Relaxed structures from a DFT study of the aqueous equilibrium [Al(H2O)6]³⁺ + C4H2O4²⁻ ⇌ [Al(C4H2O4)(H2O)4]⁺ + 2 H2O; ligand, in any protonation state: maleate

They can include metastable forms and fragments. Learned potentials proposed many of the starting structures.

A dissolved species (1 Al, 4 C, 12 H and 9 O atoms, charge +1, singlet), relaxed in B3LYP-D4 in a continuum of water:
26
pbc="F F F"
Al -0.616 -0.81 -0.425
O -0.342 2.142 1.754
C 0.697 1.518 2.113
O 0.707 0.504 2.862
C 2.011 2.038 1.578
C 2.479 1.756 0.349
C 1.733 0.873 -0.582
O 0.984 -0.021 -0.025
O 1.814 1.013 -1.82
H 2.562 2.727 2.229
H 3.386 2.23 -0.033
O -2.319 -1.622 -0.779
O -1.584 0.835 -0.162
O -0.78 -1.201 1.44
O 0.192 -2.551 -0.657
O -0.305 -0.483 -2.287
H -3.109 -1.077 -0.931
H -2.395 -2.417 -1.335
H -1.707 1.412 -0.935
H -1.202 1.407 0.573
H -1.656 -1.385 1.816
H -0.283 -0.608 2.083
H 0.018 -3.262 -0.017
H 0.23 -2.955 -1.541
H 0.497 0.114 -2.391
H -1.012 -0.174 -2.878

A dissolved species (1 Al, 4 C, 10 H and 8 O atoms, charge +1, singlet), relaxed in B3LYP-D4 in a continuum of water:
23
pbc="F F F"
Al 0.665 -0.191 -0.311
O -0.414 2.529 2.421
C -0.586 1.612 1.609
O 0.404 1.067 0.979
C -1.992 1.159 1.364
C -2.473 -0.055 1.042
C -1.761 -1.354 0.813
O -0.593 -1.376 0.259
O -2.346 -2.391 1.147
H -2.724 1.942 1.581
H -3.561 -0.169 1.022
O -0.568 0.627 -1.579
O 1.231 -1.496 -1.632
O 2.002 0.978 -1.109
O 2.009 -1.007 0.845
H -1.371 0.148 -1.843
H -0.223 1.073 -2.371
H 0.721 -2.323 -1.675
H 1.403 -1.223 -2.55
H 2.237 1.776 -0.606
H 2.83 0.616 -1.468
H 2.326 -0.487 1.603
H 2.783 -1.453 0.46

A dissolved species (1 Al, 4 C, 12 H and 9 O atoms, charge +1, singlet), relaxed in B3LYP-D4 in a continuum of water:
26
pbc="F F F"
Al -1.596 -0.386 -0.026
O 4.046 0.149 1.703
C 3.037 0.089 0.834
O 2.246 -0.847 0.826
C 3.024 1.247 -0.083
C 2.071 1.464 -1.003
C 0.88 0.59 -1.26
O -0.079 0.683 -0.418
O 0.876 -0.127 -2.277
H 3.859 1.943 0.012
H 2.154 2.334 -1.663
O -2.929 -1.43 0.512
O -1.471 -1.137 -1.812
O -2.721 1.033 -0.829
O -0.329 -1.665 0.7
O -1.643 0.692 1.616
H 4.026 -0.631 2.29
H -3.822 -1.143 0.286
H -1.636 -2.089 -1.906
H -0.577 -0.924 -2.215
H -3.337 1.505 -0.244
H -3.222 0.797 -1.628
H 0.613 -1.387 0.807
H -0.58 -2.2 1.469
H -0.837 1.15 1.908
H -2.052 0.292 2.402

A dissolved species (1 Al, 4 C, 12 H and 9 O atoms, charge +1, singlet), relaxed in B3LYP-D4 in a continuum of water:
26
pbc="F F F"
Al -0.497 0.787 -0.563
O 1.137 -0.394 2.527
C 0.432 -1.41 2.258
O -0.811 -1.497 2.447
C 1.161 -2.59 1.656
C 1.488 -2.681 0.355
C 1.121 -1.618 -0.614
O 0.079 -0.921 -0.298
O 1.791 -1.408 -1.644
H 1.476 -3.371 2.357
H 2.096 -3.508 -0.02
O 0.875 1.417 0.632
O -1.103 2.599 -0.753
O 0.632 0.928 -2.113
O -1.92 0.238 -1.754
O -1.733 0.489 0.881
H 1.035 0.805 1.416
H 0.887 2.326 0.973
H -1.736 2.826 -1.456
H -0.518 3.367 -0.635
H 1.22 0.116 -2.163
H 1.181 1.717 -2.255
H -2.847 0.264 -1.462
H -1.9 0.484 -2.694
H -2.067 1.254 1.377
H -1.48 -0.218 1.548

A dissolved species with 12 outer waters (1 Al, 4 C, 34 H and 20 O atoms, charge +1, singlet), relaxed in B3LYP-D4 in a continuum of water:
59
pbc="F F F"
Al -0.518 0.251 0.09
O -2.387 2.795 2.555
C -1.939 1.68 2.22
O -1.075 1.557 1.285
C -2.417 0.5 3.021
C -2.667 -0.776 2.673
C -2.526 -1.425 1.339
O -2.028 -0.774 0.356
O -2.913 -2.607 1.204
H -2.645 0.781 4.054
H -3.064 -1.441 3.443
O -1.507 1.115 -1.338
O 0.128 -1.046 -1.207
O 1.02 1.291 -0.205
O 0.41 -0.737 1.459
H -2.037 0.465 -1.881
H -1.003 1.677 -1.983
H -0.486 -1.801 -1.377
H 0.445 -0.69 -2.079
H 0.965 2.274 -0.362
H 1.825 0.912 -0.656
H 1.308 -0.418 1.737
H 0.497 -1.718 1.286
O -0.006 2.628 -2.992
H 0.303 3.244 -2.286
H -0.444 3.173 -3.663
O 0.611 -3.346 0.912
H 0.034 -3.785 1.587
H 0.122 -3.451 0.079
O 4.186 1.791 0.617
H 3.975 1.329 -0.221
H 5.153 1.77 0.683
O 1.168 0.146 -3.379
H 0.79 1.056 -3.37
H 1.08 -0.179 -4.288
O 2.921 -0.084 2.157
H 3.404 0.652 1.704
H 3.19 -0.062 3.088
O -2.9 -0.754 -2.676
H -2.74 -0.787 -3.631
H -2.555 -1.605 -2.327
O 3.227 -2.106 0.23
H 2.415 -2.631 0.349
H 3.224 -1.501 1.004
O 3.119 0.152 -1.392
H 3.119 -0.734 -0.957
H 2.643 0.049 -2.244
O -1.329 4.758 0.887
H -1.719 4.056 1.466
H -2.074 5.096 0.367
O 0.699 3.879 -0.675
H 1.445 4.482 -0.533
H -0.047 4.217 -0.106
O -1.236 -4.304 2.694
H -1.477 -5.24 2.622
H -1.971 -3.816 2.265
O -1.754 -3.014 -1.385
H -2.213 -3.015 -0.513
H -1.751 -3.929 -1.704

A dissolved species with 12 outer waters (1 Al, 4 C, 36 H and 21 O atoms, charge +1, singlet), relaxed in B3LYP-D4 in a continuum of water:
62
pbc="F F F"
Al -0.064 -0.753 -0.347
O 0.609 2.577 1.407
C 1.504 1.867 1.938
O 1.298 1.028 2.864
C 2.916 2.053 1.443
C 3.39 1.491 0.32
C 2.536 0.614 -0.521
O 1.58 0.017 0.085
O 2.745 0.515 -1.755
H 3.545 2.727 2.035
H 4.393 1.716 -0.048
O -1.747 -1.512 -0.729
O -0.936 0.958 -0.125
O -0.278 -1.004 1.549
O 0.705 -2.495 -0.458
O 0.314 -0.476 -2.205
H -2.576 -1.093 -0.341
H -1.951 -1.777 -1.669
H -1.22 1.504 -0.906
H -0.473 1.581 0.489
H -1.189 -0.94 1.973
H 0.289 -0.399 2.076
H 1.63 -2.619 -0.094
H 0.598 -2.984 -1.32
H 1.224 -0.098 -2.319
H -0.307 -0.058 -2.863
O -2.131 -2.076 -3.303
H -2.054 -1.167 -3.665
H -2.985 -2.421 -3.606
O 0.101 -3.722 -2.759
H -0.651 -3.17 -3.067
H 0.769 -3.651 -3.458
O -1.489 2.655 -2.117
H -2.25 3.238 -1.975
H -0.681 3.175 -1.837
O 2.889 3.119 -2.719
H 2.942 2.162 -2.497
H 2.647 3.147 -3.657
O -1.453 0.59 -3.875
H -1.551 1.428 -3.359
H -1.114 0.847 -4.746
O -2.552 -0.593 2.785
H -2.175 0.16 3.309
H -2.836 -1.281 3.435
O -1.182 1.371 4.073
H -0.301 1.283 3.632
H -1.472 2.273 3.868
O 3.096 -2.658 0.654
H 3.059 -2.111 1.48
H 3.36 -3.544 0.945
O 3.049 -1.127 2.939
H 2.449 -0.344 2.939
H 2.771 -1.654 3.703
O -3.876 -0.496 0.427
H -3.493 -0.429 1.338
H -4.054 0.418 0.156
O 0.706 3.831 -1.131
H 0.809 3.395 -0.255
H 1.5 3.582 -1.659
O -3.344 -2.517 4.58
H -4.243 -2.838 4.407
H -2.789 -3.312 4.535
